Relaxed crystal structures

ScAuGe (P-6m2), relaxed in r2SCAN:
{"group": "P-6m2", "cell": {"a": 4.299, "c": 6.975}, "sites": [["Sc", "1a", 0, 0, 0], ["Sc", "1b", 0, 0, 0.5], ["Au", "2h", "1/3", "2/3", 0.2943], ["Ge", "2i", "2/3", "1/3", 0.2021]]}

ZrAuAl (P-6m2), relaxed in r2SCAN:
{"group": "P-6m2", "cell": {"a": 4.355, "c": 6.824}, "sites": [["Zr", "1a", 0, 0, 0], ["Zr", "1b", 0, 0, 0.5], ["Au", "2h", "1/3", "2/3", 0.2837], ["Al", "2i", "2/3", "1/3", 0.2227]]}

ZrAuAl (P63/mmc), relaxed in r2SCAN:
{"group": "P6_3/mmc", "cell": {"a": 4.429, "c": 6.504}, "sites": [["Zr", "2a", 0, 0, 0], ["Au", "2c", "1/3", "2/3", 0.25], ["Al", "2d", "1/3", "2/3", 0.75]]}

NbAuAl (P-6m2), relaxed in r2SCAN:
{"group": "P-6m2", "cell": {"a": 4.386, "c": 3.036}, "sites": [["Nb", "1b", 0, 0, 0.5], ["Au", "1c", "1/3", "2/3", 0], ["Al", "1e", "2/3", "1/3", 0]]}

NbAuAl (P63/mmc), relaxed in r2SCAN:
{"group": "P6_3/mmc", "cell": {"a": 4.438, "c": 5.878}, "sites": [["Nb", "2a", 0, 0, 0], ["Au", "2c", "1/3", "2/3", 0.25], ["Al", "2d", "1/3", "2/3", 0.75]]}

ScAuAl (P-62m), relaxed in r2SCAN:
{"group": "P-62m", "cell": {"a": 7.08, "c": 3.826}, "sites": [["Sc", "3g", 0.59, 0, 0.5], ["Al", "3f", 0.253, 0, 0], ["Au", "2c", "1/3", "2/3", 0], ["Au", "1b", 0, 0, 0.5]]}

VAuAl (P63/mmc), relaxed in r2SCAN:
{"group": "P6_3/mmc", "cell": {"a": 4.432, "c": 5.557}, "sites": [["V", "2a", 0, 0, 0], ["Au", "2c", "1/3", "2/3", 0.25], ["Al", "2d", "1/3", "2/3", 0.75]]}

VAuAl (P63/mmc), no spin, relaxed in r2SCAN:
{"group": "P6_3/mmc", "cell": {"a": 4.372, "c": 5.48}, "sites": [["V", "2a", 0, 0, 0], ["Au", "2c", "1/3", "2/3", 0.25], ["Al", "2d", "1/3", "2/3", 0.75]]}

ZrAuAl (P63/mmc), relaxed in r2SCAN:
{"group": "P6_3/mmc", "cell": {"a": 4.418, "c": 13.119}, "sites": [["Zr", "2a", 0, 0, 0], ["Zr", "2b", 0, 0, 0.25], ["Au", "4f", "1/3", "2/3", 0.1172], ["Al", "4f", "2/3", "1/3", 0.1312]]}

NbAuZn (P-6m2), relaxed in r2SCAN:
{"group": "P-6m2", "cell": {"a": 4.432, "c": 2.878}, "sites": [["Nb", "1b", 0, 0, 0.5], ["Au", "1c", "1/3", "2/3", 0], ["Zn", "1e", "2/3", "1/3", 0]]}
